Relaxed structures from a DFT study of an interstitial O2 molecule in amorphous In-Ga oxide (In:Ga = 1:2)

They can include metastable forms and reference structures, such as a clean host or a free molecule. Learned potentials proposed many of the starting structures, and made any amorphous part.

A periodic cell (Ga48In24O110, net moment 2 μB), relaxed in r2SCAN:
182
Lattice="13.0655 0 0 0 13.0655 0 0 0 13.0655" pbc="T T T"
O 4.308 7.716 0.126
O 5.66 3.485 0.157
O 7.365 8.948 0.217
Ga 1.859 10.037 0.421
O 8.083 4.026 0.54
O 12.258 8.087 0.493
Ga 7.729 2.197 0.62
O 3.469 2.505 0.655
O 1.157 0.687 0.922
O 9.476 1.72 0.869
O 11.695 5.28 1.022
O 2.896 5.639 1.049
O 5.42 4.233 1.09
Ga 0.574 5.179 1.186
O 6.739 6.522 1.2
In 3.253 0.345 1.343
O 11.347 10.976 1.34
O 7.886 12.131 1.398
Ga 12.82 12.281 1.414
O 1.888 8.51 1.457
O 11.805 2.507 1.787
Ga 3.157 3.932 1.779
Ga 3.315 7.346 1.776
O 1.382 11.278 1.815
O 1.339 3.738 1.991
Ga 7.681 5.161 1.958
Ga 7.327 8.525 2.045
Ga 9.549 11.292 2.027
O 5.674 9.476 2.067
O 6.678 1.77 2.158
Ga 12.888 8.051 2.258
O 4.97 12.402 2.332
Ga 10.502 1.409 2.427
O 8.949 9.637 2.458
O 0.618 6.421 2.581
Ga 6.738 12.997 2.623
In 0.592 1.988 2.725
Ga 10.984 5.696 2.728
O 9.274 5.176 2.845
O 11.141 7.53 2.954
O 10.076 12.747 2.989
O 12.687 0.067 3.056
Ga 4.855 10.683 3.132
O 2.583 1.008 3.239
O 4.226 6.92 3.231
O 4.128 3.6 3.359
Ga 5.892 2.911 3.46
O 6.901 4.414 3.504
O 7.951 7.539 3.461
O 0.154 9.322 3.533
Ga 1.592 10.486 3.471
Ga 9.646 8.371 3.806
O 11.88 4.731 3.996
O 3.289 10.161 3.962
O 10.123 2.064 4.155
O 7.601 12.727 4.192
In 0.592 5.78 4.58
O 12.792 2.09 4.715
In 8.296 5.644 4.711
O 5.513 1.695 4.816
O 1.678 4.063 4.798
O 5.585 10.991 4.771
Ga 13.059 0.176 4.886
O 10.257 9.753 4.936
In 9.571 0.241 4.978
Ga 11.189 3.367 5.042
Ga 3.954 7.015 4.988
O 0.912 11.426 4.968
In 3.448 0.826 5.083
Ga 3.456 4.04 5.076
In 12.173 10.297 5.099
O 2.128 7.143 5.248
O 9.701 7.089 5.302
Ga 7.163 11.498 5.551
O 9.565 4.261 5.764
O 4.436 5.367 5.874
O 11.634 12.455 5.858
O 1.435 0.639 6.017
O 4.898 8.251 5.951
O 7.526 9.634 5.991
O 7.01 6.361 6.189
O 12.617 6.509 6.232
In 4.231 10.209 6.151
O 3.282 2.616 6.295
O 8.954 11.868 6.312
Ga 6.493 1.63 6.398
O 8.395 1.556 6.514
In 0.962 2.746 6.453
Ga 6.641 8.119 6.533
O 3.745 12.364 6.512
Ga 10.793 6.794 6.682
O 12.043 3.542 6.764
O 6.828 3.586 6.775
O 12.934 9.401 6.795
In 9.346 9.861 6.903
O 6.57 12.71 6.888
Ga 8.674 3.355 7.041
In 1.403 7.947 6.991
Ga 5.901 5.165 7.113
In 1.745 11.811 7.071
O 2.507 9.808 7.323
O 1.45 4.687 7.524
O 10.398 8.26 7.774
Ga 11.63 12.382 7.808
O 5.394 1.5 7.88
Ga 12.811 5.34 7.876
Ga 5.018 12.61 8.008
Ga 3.871 2.442 8.107
O 10.968 5.636 8.1
O 5.066 10.674 8.092
In 8.469 13.039 8.07
O 10.532 0.688 8.25
O 10.817 10.745 8.213
O 3.072 7.255 8.288
O 6.928 8.318 8.346
Ga 11.922 9.171 8.293
O 0.35 1.94 8.423
O 0.257 12.08 8.41
O 4.194 4.226 8.524
In 11.485 2.598 8.63
Ga 2.73 5.46 8.611
O 0.229 7.146 8.612
O 2.991 0.963 8.722
O 9.493 3.3 8.705
O 6.401 5.69 8.825
O 8.224 11.146 8.933
In 3.217 9.081 9.431
In 6.523 10.075 9.543
O 7.707 1.164 9.624
Ga 7.556 7.097 9.578
Ga 1.499 1.309 9.66
O 12.424 4.338 9.669
O 12.679 9.386 9.932
O 5.354 12.667 9.876
Ga 10.845 5.594 9.969
O 9.091 6.202 10.014
O 2.438 10.953 10.033
Ga 8.776 2.523 10.231
In 5.628 4.412 10.245
O 2.025 5.293 10.276
In 9.739 10.638 10.307
Ga 0.317 7.698 10.378
O 8.211 8.945 10.499
In 0.374 11.307 10.46
Ga 6.166 1.081 10.634
O 11.383 11.962 10.564
O 4.934 2.457 10.735
O 4.863 9.466 10.699
O 2.043 2.659 10.916
O 7.527 3.663 10.924
O 0.886 0.223 10.987
Ga 0.715 4.127 11.038
O 11.862 6.852 11.006
O 1.977 8.075 11.065
O 10.246 1.865 11.165
In 4.016 11.678 11.209
O 6.932 6.691 11.389
Ga 10.586 0.099 11.715
O 10.487 4.684 11.698
O 4.607 5.384 11.773
O 9.068 12.121 11.803
Ga 3.516 2.135 11.904
In 8.488 5.302 11.894
In 2.721 6.324 11.992
O 10.287 9.514 12.011
O 12.824 2.875 12.117
O 6.117 11.329 12.05
Ga 8.738 8.447 12.201
O 3.699 0.349 12.332
O 6.97 1.047 12.395
Ga 0.331 1.186 12.437
O 0.797 5.438 12.46
O 0.337 10.523 12.513
Ga 5.7 6.554 12.748
Ga 7.489 12.306 12.672
Ga 11.303 6.587 12.758
O 9.484 6.93 12.946
In 10.945 3.115 13.005
In 5.348 9.609 12.968
Ga 11.751 9.794 13.023
O 11.87 0.243 13.06
O 3.493 10.681 13.055

A periodic cell (Ga48In24O110, net moment 2 μB), relaxed in HSE06:
182
Lattice="13.0655 0 0 0 13.0655 0 0 0 13.0655" pbc="T T T"
O 5.656 3.484 0.115
O 4.326 7.731 0.133
O 7.358 8.938 0.216
Ga 1.844 10.03 0.412
O 8.067 4.021 0.533
O 12.25 8.111 0.503
Ga 7.741 2.193 0.631
O 3.461 2.514 0.658
O 1.162 0.69 0.919
O 9.481 1.731 0.891
O 5.418 4.204 1.034
O 11.688 5.305 1.012
O 2.93 5.637 1.051
Ga 0.547 5.167 1.195
O 6.738 6.511 1.2
O 11.33 10.993 1.323
In 3.261 0.385 1.357
O 7.884 12.15 1.407
Ga 12.81 12.285 1.411
O 1.882 8.504 1.451
O 11.804 2.506 1.772
Ga 3.139 3.932 1.788
Ga 3.321 7.349 1.766
O 1.347 11.261 1.802
O 1.33 3.743 2.009
Ga 7.69 5.163 1.95
Ga 9.544 11.307 2.028
Ga 7.336 8.549 2.05
O 5.698 9.514 2.075
O 6.675 1.778 2.162
Ga 12.909 8.053 2.255
Ga 10.51 1.418 2.438
O 4.966 12.418 2.353
O 8.955 9.653 2.458
O 0.614 6.414 2.584
Ga 6.734 13.007 2.63
In 0.585 1.983 2.708
Ga 10.987 5.706 2.726
O 9.277 5.202 2.84
O 11.152 7.536 2.946
O 12.686 0.073 3.049
O 10.072 12.757 2.995
Ga 4.859 10.698 3.15
O 2.586 1.018 3.246
O 4.204 6.974 3.246
O 4.135 3.623 3.356
Ga 5.897 2.923 3.467
O 6.919 4.413 3.497
O 7.965 7.559 3.458
O 0.169 9.317 3.536
Ga 1.592 10.495 3.461
Ga 9.661 8.372 3.793
O 11.88 4.741 3.992
O 3.286 10.196 3.96
O 10.143 2.054 4.169
O 7.593 12.724 4.198
In 0.591 5.791 4.587
O 12.812 2.095 4.697
In 8.309 5.658 4.702
O 5.511 1.712 4.822
O 1.683 4.093 4.82
O 5.588 10.975 4.793
Ga 13.051 0.184 4.879
O 10.286 9.754 4.917
In 9.555 0.241 4.974
Ga 11.189 3.377 5.034
Ga 3.95 7.027 5.002
O 0.904 11.43 4.958
In 3.44 0.833 5.089
Ga 3.459 4.05 5.077
In 12.198 10.283 5.098
O 2.129 7.137 5.285
O 9.72 7.087 5.296
Ga 7.156 11.506 5.569
O 9.557 4.26 5.755
O 4.447 5.371 5.872
O 11.638 12.453 5.851
O 1.429 0.637 6.009
O 4.9 8.259 5.965
O 7.537 9.642 6.02
O 7.02 6.37 6.175
O 12.619 6.493 6.237
In 4.235 10.215 6.174
O 3.274 2.62 6.281
O 8.953 11.874 6.315
Ga 6.493 1.637 6.401
In 0.957 2.749 6.44
O 8.395 1.556 6.513
Ga 6.645 8.124 6.532
O 3.738 12.377 6.514
O 12.038 3.527 6.747
Ga 10.806 6.79 6.684
O 6.836 3.588 6.781
O 12.938 9.383 6.791
In 9.38 9.864 6.854
O 6.578 12.731 6.892
Ga 8.678 3.352 7.034
In 1.421 7.959 7.017
In 1.741 11.811 7.049
Ga 5.921 5.172 7.099
O 2.513 9.822 7.332
O 1.446 4.664 7.545
O 10.413 8.272 7.747
Ga 11.63 12.379 7.792
O 5.38 1.508 7.869
Ga 12.821 5.344 7.886
Ga 5.026 12.625 8.011
Ga 3.86 2.449 8.091
O 10.982 5.639 8.109
O 5.101 10.704 8.072
In 8.475 13.045 8.075
O 10.802 10.75 8.2
O 10.539 0.68 8.253
O 3.066 7.258 8.325
O 6.921 8.294 8.347
Ga 11.915 9.199 8.284
O 0.34 1.928 8.405
O 0.253 12.044 8.39
O 4.178 4.221 8.536
In 11.488 2.597 8.598
Ga 2.717 5.457 8.626
O 0.266 7.113 8.617
O 2.978 0.988 8.72
O 9.502 3.281 8.695
O 6.395 5.678 8.822
O 8.204 11.188 8.978
In 3.199 9.055 9.495
In 6.526 10.053 9.504
O 7.699 1.174 9.617
Ga 7.557 7.076 9.573
Ga 1.485 1.313 9.652
O 12.422 4.317 9.669
O 12.698 9.364 9.909
O 5.323 12.692 9.888
Ga 10.844 5.566 9.98
O 9.098 6.199 10.009
O 2.436 10.922 10.077
Ga 8.777 2.525 10.229
In 5.615 4.403 10.233
O 2.036 5.254 10.294
In 9.706 10.638 10.324
Ga 0.312 7.677 10.373
O 8.207 8.958 10.488
In 0.37 11.293 10.451
Ga 6.167 1.089 10.635
O 11.37 11.921 10.575
O 4.878 9.488 10.684
O 4.931 2.459 10.759
O 2.022 2.627 10.942
O 7.519 3.673 10.896
O 0.861 0.214 10.961
Ga 0.706 4.11 11.046
O 11.879 6.81 11.024
O 1.97 8.026 11.078
O 10.214 1.829 11.182
In 4.021 11.676 11.223
O 6.968 6.715 11.398
Ga 10.588 0.074 11.715
O 10.449 4.618 11.668
O 4.635 5.425 11.748
O 9.07 12.102 11.839
Ga 3.507 2.117 11.908
In 8.488 5.287 11.883
In 2.728 6.285 12
O 10.28 9.488 12.001
O 12.811 2.851 12.109
O 6.088 11.355 12.101
Ga 8.714 8.43 12.183
O 3.68 0.339 12.354
O 6.985 1.055 12.393
Ga 0.342 1.171 12.425
O 0.824 5.397 12.479
O 0.327 10.502 12.493
Ga 5.721 6.584 12.741
Ga 7.484 12.314 12.682
Ga 11.302 6.632 12.776
O 9.483 6.918 12.917
O 11.881 0.232 13.048
In 10.938 3.078 12.981
In 5.348 9.625 12.989
Ga 11.733 9.809 13.014
O 3.48 10.652 13.041

A periodic cell (Ga48In24O110, charge -1, net moment 1 μB), relaxed in r2SCAN:
182
Lattice="13.0655 0 0 0 13.0655 0 0 0 13.0655" pbc="T T T"
O 4.314 7.684 0.127
O 5.774 3.252 0.168
O 7.382 8.933 0.225
Ga 1.874 10.05 0.415
Ga 7.587 2.304 0.535
O 12.266 8.096 0.501
O 3.384 2.481 0.646
O 8.221 4.09 0.576
O 9.38 1.744 0.807
O 1.138 0.693 0.917
O 11.728 5.292 1.046
O 2.842 5.673 1.054
O 5.486 4.034 1.195
Ga 0.639 5.194 1.206
In 3.246 0.369 1.339
O 6.724 6.524 1.263
O 11.367 10.987 1.333
O 7.886 12.094 1.374
Ga 12.821 12.308 1.415
O 1.899 8.534 1.461
Ga 3.275 3.963 1.721
O 11.757 2.5 1.774
Ga 3.31 7.365 1.783
O 1.397 11.296 1.797
O 1.405 3.756 2.018
Ga 7.625 5.11 1.994
Ga 7.309 8.491 2.048
O 5.661 9.461 2.045
Ga 9.555 11.29 2.011
O 6.742 1.752 2.19
Ga 12.872 8.059 2.272
O 4.986 12.406 2.316
Ga 10.387 1.458 2.376
O 8.974 9.628 2.433
O 0.63 6.447 2.6
Ga 6.765 12.994 2.603
In 0.574 2.023 2.707
Ga 10.969 5.697 2.724
O 9.243 5.263 2.87
O 10.079 12.772 2.946
O 11.144 7.534 2.981
O 12.72 0.07 3.062
Ga 4.865 10.689 3.106
O 2.569 0.985 3.244
O 4.22 6.916 3.234
Ga 5.89 2.924 3.406
O 4.121 3.596 3.376
O 7.916 7.604 3.531
O 0.152 9.355 3.518
Ga 1.599 10.512 3.458
O 6.925 4.404 3.588
Ga 9.639 8.385 3.809
O 3.296 10.174 3.946
O 11.872 4.73 3.992
O 10.097 2.078 4.139
O 7.627 12.682 4.17
In 0.587 5.774 4.58
O 12.783 2.104 4.713
In 8.287 5.675 4.737
O 5.519 1.695 4.794
O 1.672 4.066 4.834
O 5.605 10.959 4.751
Ga 0.01 0.194 4.877
O 10.262 9.773 4.928
In 9.581 0.236 4.951
Ga 11.184 3.366 5.042
Ga 3.957 7.003 4.994
O 0.93 11.435 4.972
In 3.464 0.85 5.073
Ga 3.457 4.037 5.08
In 12.181 10.318 5.091
O 2.129 7.14 5.247
O 9.69 7.123 5.334
Ga 7.175 11.479 5.54
O 9.572 4.274 5.774
O 11.645 12.465 5.844
O 4.435 5.366 5.886
O 1.441 0.657 6.018
O 4.897 8.246 5.955
O 7.522 9.629 6.04
In 4.228 10.205 6.123
O 7.005 6.355 6.24
O 12.614 6.496 6.237
O 3.295 2.622 6.309
O 8.971 11.866 6.3
Ga 6.493 1.634 6.373
O 8.395 1.554 6.492
In 0.962 2.75 6.469
O 3.755 12.362 6.488
Ga 6.629 8.114 6.574
Ga 10.796 6.798 6.694
O 12.038 3.539 6.775
O 6.823 3.576 6.8
O 12.928 9.386 6.774
In 9.363 9.856 6.894
O 6.582 12.694 6.867
Ga 8.672 3.352 7.033
In 1.406 7.945 6.986
In 1.764 11.832 7.068
Ga 5.887 5.147 7.151
O 2.505 9.812 7.31
O 1.45 4.685 7.543
O 10.407 8.265 7.793
Ga 11.636 12.392 7.797
O 5.393 1.473 7.851
Ga 12.809 5.337 7.887
Ga 5.031 12.59 7.979
In 8.474 13.035 8.047
Ga 3.897 2.445 8.127
O 10.964 5.643 8.114
O 5.066 10.656 8.075
O 10.534 0.693 8.232
O 10.828 10.752 8.201
O 3.073 7.255 8.283
Ga 11.936 9.178 8.286
O 0.347 1.942 8.444
O 6.88 8.304 8.393
O 0.26 12.071 8.392
O 4.212 4.237 8.526
Ga 2.74 5.458 8.615
O 0.228 7.157 8.607
O 2.985 0.971 8.712
In 11.482 2.602 8.654
O 9.486 3.305 8.699
O 6.409 5.663 8.862
O 8.231 11.139 8.928
In 3.226 9.095 9.406
O 7.705 1.169 9.586
Ga 7.527 7.091 9.628
In 6.523 10.089 9.561
Ga 1.52 1.342 9.68
O 12.427 4.351 9.676
O 5.363 12.637 9.848
O 12.698 9.402 9.919
Ga 10.843 5.62 9.979
O 9.079 6.208 10.04
O 2.452 10.969 10.019
Ga 8.771 2.518 10.219
In 5.655 4.412 10.316
O 2.021 5.31 10.277
In 9.752 10.647 10.292
Ga 0.328 7.712 10.371
In 0.387 11.325 10.449
O 8.201 8.926 10.525
O 11.395 11.978 10.539
Ga 6.166 1.057 10.601
O 4.926 2.433 10.642
O 4.857 9.449 10.688
O 2.063 2.675 10.94
O 0.893 0.238 10.987
O 7.556 3.637 10.988
O 11.866 6.885 11.001
O 10.273 1.876 11.114
Ga 0.718 4.138 11.051
O 1.987 8.089 11.055
In 4.029 11.679 11.212
O 6.864 6.598 11.419
Ga 10.593 0.112 11.693
O 10.523 4.727 11.713
O 4.556 5.298 11.841
O 9.079 12.129 11.774
Ga 3.579 2.168 11.914
In 8.507 5.325 11.934
In 2.717 6.339 11.994
O 10.31 9.546 12.002
O 6.156 11.28 12.001
O 12.809 2.888 12.117
Ga 8.778 8.478 12.226
O 3.73 0.357 12.323
O 6.956 1.004 12.338
Ga 0.329 1.205 12.431
O 0.779 5.458 12.461
O 0.357 10.523 12.493
Ga 7.497 12.298 12.65
Ga 5.667 6.436 12.83
Ga 11.337 6.566 12.759
O 9.522 6.96 12.95
In 5.367 9.563 12.934
O 11.863 0.255 13.043
In 10.907 3.12 12.997
Ga 11.777 9.802 13.021
O 3.518 10.662 13.039

A periodic cell (Ga48In24O110, charge -1, net moment 1 μB), relaxed in HSE06:
182
Lattice="13.0655 0 0 0 13.0655 0 0 0 13.0655" pbc="T T T"
O 4.328 7.701 0.13
O 5.738 3.235 0.193
O 7.38 8.937 0.224
Ga 1.86 10.042 0.406
Ga 7.577 2.316 0.547
O 12.253 8.111 0.51
O 3.351 2.482 0.643
O 8.16 4.109 0.56
O 9.373 1.79 0.833
O 1.137 0.686 0.913
O 11.733 5.315 1.044
O 2.863 5.672 1.055
O 5.447 4 1.2
Ga 0.628 5.186 1.217
In 3.248 0.396 1.349
O 6.715 6.54 1.269
O 11.35 11.001 1.318
O 7.888 12.117 1.382
Ga 12.811 12.31 1.413
O 1.894 8.529 1.454
Ga 3.27 3.96 1.727
O 11.759 2.496 1.758
Ga 3.315 7.368 1.772
O 1.365 11.278 1.785
O 1.403 3.76 2.038
Ga 7.622 5.134 1.99
Ga 9.55 11.305 2.012
Ga 7.316 8.51 2.05
O 5.681 9.493 2.054
O 6.738 1.76 2.202
Ga 12.885 8.058 2.269
O 4.984 12.418 2.335
Ga 10.385 1.476 2.383
O 8.976 9.645 2.441
O 0.63 6.444 2.608
Ga 6.761 13.004 2.61
In 0.569 2.018 2.688
Ga 10.971 5.704 2.722
O 9.244 5.274 2.858
O 10.073 12.787 2.946
O 11.15 7.537 2.974
O 12.725 0.073 3.055
Ga 4.869 10.702 3.123
O 2.574 0.985 3.248
O 4.196 6.959 3.247
Ga 5.889 2.94 3.414
O 4.119 3.61 3.386
Ga 1.6 10.515 3.447
O 7.935 7.613 3.522
O 0.163 9.349 3.518
O 6.933 4.414 3.581
Ga 9.652 8.386 3.798
O 3.294 10.203 3.944
O 11.87 4.742 3.991
O 10.114 2.07 4.152
O 7.62 12.678 4.175
In 0.586 5.786 4.587
O 12.801 2.109 4.694
In 8.303 5.68 4.729
O 5.516 1.71 4.801
O 5.606 10.946 4.771
Ga 0.005 0.2 4.869
In 9.566 0.235 4.944
O 1.673 4.097 4.864
O 10.293 9.769 4.915
Ga 11.188 3.373 5.033
Ga 3.955 7.014 5.006
O 0.925 11.434 4.962
In 3.46 0.855 5.076
Ga 3.455 4.048 5.086
In 12.206 10.303 5.091
O 2.131 7.136 5.285
O 9.708 7.117 5.328
Ga 7.169 11.486 5.554
O 9.566 4.269 5.765
O 11.651 12.462 5.836
O 4.443 5.371 5.889
O 1.436 0.654 6.008
O 4.902 8.253 5.964
O 7.536 9.635 6.059
In 4.234 10.209 6.145
O 7.015 6.36 6.224
O 12.617 6.482 6.243
O 3.285 2.622 6.296
O 8.972 11.871 6.298
Ga 6.494 1.639 6.375
O 8.395 1.554 6.49
In 0.958 2.75 6.456
O 3.748 12.373 6.49
Ga 6.637 8.115 6.566
Ga 10.809 6.795 6.694
O 12.036 3.525 6.758
O 6.832 3.578 6.806
O 12.938 9.371 6.771
In 9.393 9.86 6.851
O 6.591 12.714 6.869
Ga 8.676 3.347 7.026
In 1.427 7.956 7.012
In 1.758 11.829 7.041
Ga 5.906 5.154 7.139
O 2.516 9.824 7.322
O 1.448 4.661 7.567
O 5.382 1.48 7.841
O 10.424 8.278 7.765
Ga 11.639 12.389 7.781
Ga 12.822 5.342 7.895
Ga 5.038 12.604 7.982
In 8.48 13.039 8.047
Ga 3.885 2.449 8.109
O 10.982 5.647 8.121
O 5.103 10.684 8.052
O 10.541 0.685 8.235
O 10.815 10.757 8.187
O 3.071 7.258 8.32
Ga 11.931 9.208 8.276
O 0.337 1.929 8.425
O 6.887 8.28 8.386
O 0.26 12.038 8.372
O 4.2 4.23 8.535
In 11.486 2.602 8.619
Ga 2.732 5.453 8.63
O 0.268 7.123 8.611
O 2.976 0.992 8.711
O 9.496 3.285 8.689
O 6.401 5.654 8.862
O 8.216 11.174 8.96
In 3.21 9.069 9.47
In 6.528 10.063 9.515
O 7.699 1.172 9.578
Ga 7.532 7.07 9.621
Ga 1.506 1.341 9.668
O 12.424 4.331 9.677
O 12.721 9.382 9.894
O 5.336 12.66 9.857
Ga 10.849 5.597 9.988
O 9.089 6.201 10.031
O 2.451 10.935 10.064
Ga 8.77 2.514 10.213
In 5.643 4.397 10.303
O 2.038 5.27 10.295
In 9.72 10.648 10.307
Ga 0.326 7.692 10.366
In 0.385 11.309 10.44
O 8.203 8.941 10.51
O 11.384 11.941 10.544
Ga 6.168 1.062 10.603
O 4.926 2.434 10.671
O 4.878 9.471 10.672
O 0.871 0.225 10.96
O 2.044 2.643 10.955
O 7.553 3.65 10.954
O 11.883 6.851 11.015
O 10.244 1.848 11.131
Ga 0.713 4.118 11.057
O 1.983 8.041 11.066
In 4.036 11.677 11.224
O 6.908 6.637 11.427
Ga 10.595 0.09 11.685
O 10.503 4.689 11.709
O 4.595 5.34 11.819
O 9.079 12.117 11.801
Ga 3.566 2.147 11.917
In 8.508 5.312 11.919
In 2.724 6.3 12.002
O 10.302 9.529 11.993
O 12.8 2.86 12.104
O 6.124 11.313 12.055
Ga 8.758 8.466 12.208
O 3.713 0.345 12.344
O 6.973 1.02 12.335
Ga 0.337 1.185 12.419
O 0.805 5.417 12.476
O 0.346 10.499 12.475
Ga 7.493 12.312 12.661
Ga 5.692 6.477 12.816
Ga 11.331 6.59 12.772
O 9.517 6.953 12.923
O 11.867 0.246 13.029
In 10.909 3.083 12.97
In 5.368 9.584 12.955
Ga 11.76 9.809 13.016
O 3.505 10.636 13.024

A periodic cell (Ga48In24O110, charge -2), relaxed in r2SCAN:
182
Lattice="13.0655 0 0 0 13.0655 0 0 0 13.0655" pbc="T T T"
O 4.324 7.582 0.155
O 7.421 8.996 0.248
Ga 7.41 2.421 0.419
Ga 1.879 10.055 0.405
O 12.256 8.11 0.511
O 8.172 4.14 0.635
O 3.333 2.493 0.695
O 9.29 1.807 0.753
O 1.138 0.698 0.937
O 5.378 4.327 0.968
O 11.743 5.305 1.088
O 2.77 5.695 1.076
Ga 0.676 5.213 1.241
O 6.747 6.62 1.32
O 11.351 11 1.306
In 3.259 0.422 1.351
O 7.872 12.114 1.354
Ga 12.813 12.318 1.419
O 1.897 8.55 1.462
Ga 3.343 4.005 1.711
O 11.718 2.485 1.767
Ga 3.297 7.38 1.794
O 1.39 11.298 1.783
Ga 7.592 5.164 2.032
Ga 7.263 8.437 2.044
O 5.617 9.425 2.02
Ga 9.534 11.298 1.998
O 6.661 1.794 2.131
O 1.423 3.773 2.069
Ga 10.278 1.509 2.331
Ga 12.839 8.07 2.289
O 4.984 12.415 2.308
O 8.969 9.643 2.452
O 0.617 6.476 2.636
Ga 6.755 13.036 2.572
In 0.551 2.04 2.703
Ga 10.955 5.702 2.744
O 9.222 5.299 2.909
O 10.061 12.803 2.904
O 11.125 7.543 3.009
O 12.73 0.06 3.072
Ga 4.868 10.688 3.07
O 4.198 6.883 3.239
O 2.557 0.971 3.269
Ga 5.874 2.927 3.408
O 4.121 3.602 3.393
Ga 1.598 10.533 3.449
O 0.14 9.385 3.509
O 6.895 4.414 3.599
O 7.888 7.644 3.588
Ga 9.615 8.402 3.82
O 3.297 10.189 3.933
O 11.861 4.725 4.006
O 10.066 2.094 4.124
O 7.615 12.701 4.147
In 0.582 5.76 4.594
O 12.772 2.105 4.72
O 5.621 10.927 4.72
O 5.528 1.683 4.79
In 8.265 5.687 4.772
Ga 0.022 0.202 4.878
In 9.582 0.237 4.923
O 1.668 4.057 4.874
O 10.266 9.772 4.944
Ga 3.957 6.984 5.001
O 0.942 11.443 4.98
In 3.465 0.867 5.089
Ga 11.179 3.355 5.051
Ga 3.457 4.03 5.099
In 12.184 10.33 5.094
O 2.126 7.135 5.254
O 9.664 7.14 5.369
Ga 7.18 11.466 5.511
O 9.567 4.274 5.784
O 11.647 12.465 5.834
O 4.434 5.361 5.897
O 1.437 0.668 6.038
O 4.891 8.239 5.952
O 7.503 9.622 6.088
In 4.231 10.2 6.099
O 12.595 6.478 6.245
O 3.316 2.621 6.338
O 6.977 6.33 6.282
O 8.976 11.85 6.267
Ga 6.504 1.625 6.365
O 8.403 1.539 6.484
In 0.969 2.753 6.506
O 3.765 12.356 6.48
Ga 6.613 8.094 6.606
Ga 10.783 6.791 6.708
O 12.032 3.513 6.797
O 6.823 3.558 6.804
O 12.925 9.382 6.764
In 9.364 9.837 6.899
O 6.592 12.664 6.857
Ga 8.674 3.34 7.037
In 1.408 7.947 6.987
In 1.777 11.843 7.074
Ga 5.859 5.111 7.211
O 2.507 9.82 7.302
O 1.436 4.706 7.556
O 5.411 1.446 7.841
O 10.401 8.258 7.816
Ga 11.644 12.375 7.784
Ga 12.794 5.338 7.909
Ga 5.039 12.566 7.97
In 8.485 12.997 8.022
O 10.947 5.642 8.131
O 5.062 10.63 8.07
O 10.542 0.672 8.226
Ga 3.95 2.459 8.177
O 10.835 10.74 8.195
O 3.053 7.266 8.294
Ga 11.952 9.146 8.288
O 6.827 8.252 8.43
O 0.264 12.06 8.384
O 0.391 1.969 8.504
O 4.223 4.273 8.507
Ga 2.74 5.46 8.638
O 0.172 7.21 8.59
O 3.006 0.986 8.716
In 11.503 2.576 8.69
O 9.503 3.282 8.691
O 6.46 5.593 8.907
O 8.247 11.085 8.927
In 3.234 9.118 9.396
O 7.739 1.124 9.563
In 6.517 10.057 9.571
Ga 1.596 1.406 9.742
O 12.402 4.351 9.693
Ga 7.488 7.052 9.698
O 5.377 12.61 9.831
O 12.695 9.424 9.926
Ga 10.831 5.62 9.999
O 2.49 11.001 10.023
O 9.063 6.188 10.097
Ga 8.814 2.464 10.202
O 1.884 5.412 10.243
In 9.78 10.65 10.28
Ga 0.319 7.72 10.367
In 0.418 11.34 10.442
Ga 6.176 1.046 10.549
O 4.947 2.432 10.528
In 5.747 4.422 10.459
O 11.42 11.972 10.545
O 8.126 8.819 10.566
O 4.862 9.385 10.685
O 0.935 0.254 10.996
O 2.145 2.738 10.989
O 11.855 6.902 11.002
O 10.348 1.853 11.062
O 7.659 3.548 11.059
Ga 0.723 4.153 11.069
O 1.962 8.149 11.059
In 4.053 11.711 11.255
O 6.747 6.344 11.504
Ga 10.611 0.099 11.692
O 4.359 5.27 11.733
O 10.556 4.742 11.76
O 9.081 12.131 11.76
Ga 3.737 2.284 11.982
In 8.526 5.311 11.996
In 2.659 6.394 11.989
O 10.315 9.543 11.97
O 6.162 11.23 11.977
O 12.829 2.885 12.116
O 3.79 0.418 12.337
O 6.914 0.982 12.294
Ga 8.794 8.479 12.26
Ga 0.361 1.21 12.441
O 0.737 5.479 12.481
O 0.362 10.532 12.483
Ga 7.48 12.291 12.628
Ga 11.362 6.54 12.77
In 5.377 9.45 12.881
O 11.875 0.269 13.039
In 10.909 3.088 12.977
O 5.703 3.339 12.976
Ga 5.543 6.115 13.006
O 9.544 6.967 12.976
Ga 11.781 9.808 13.005
O 3.539 10.615 13.018
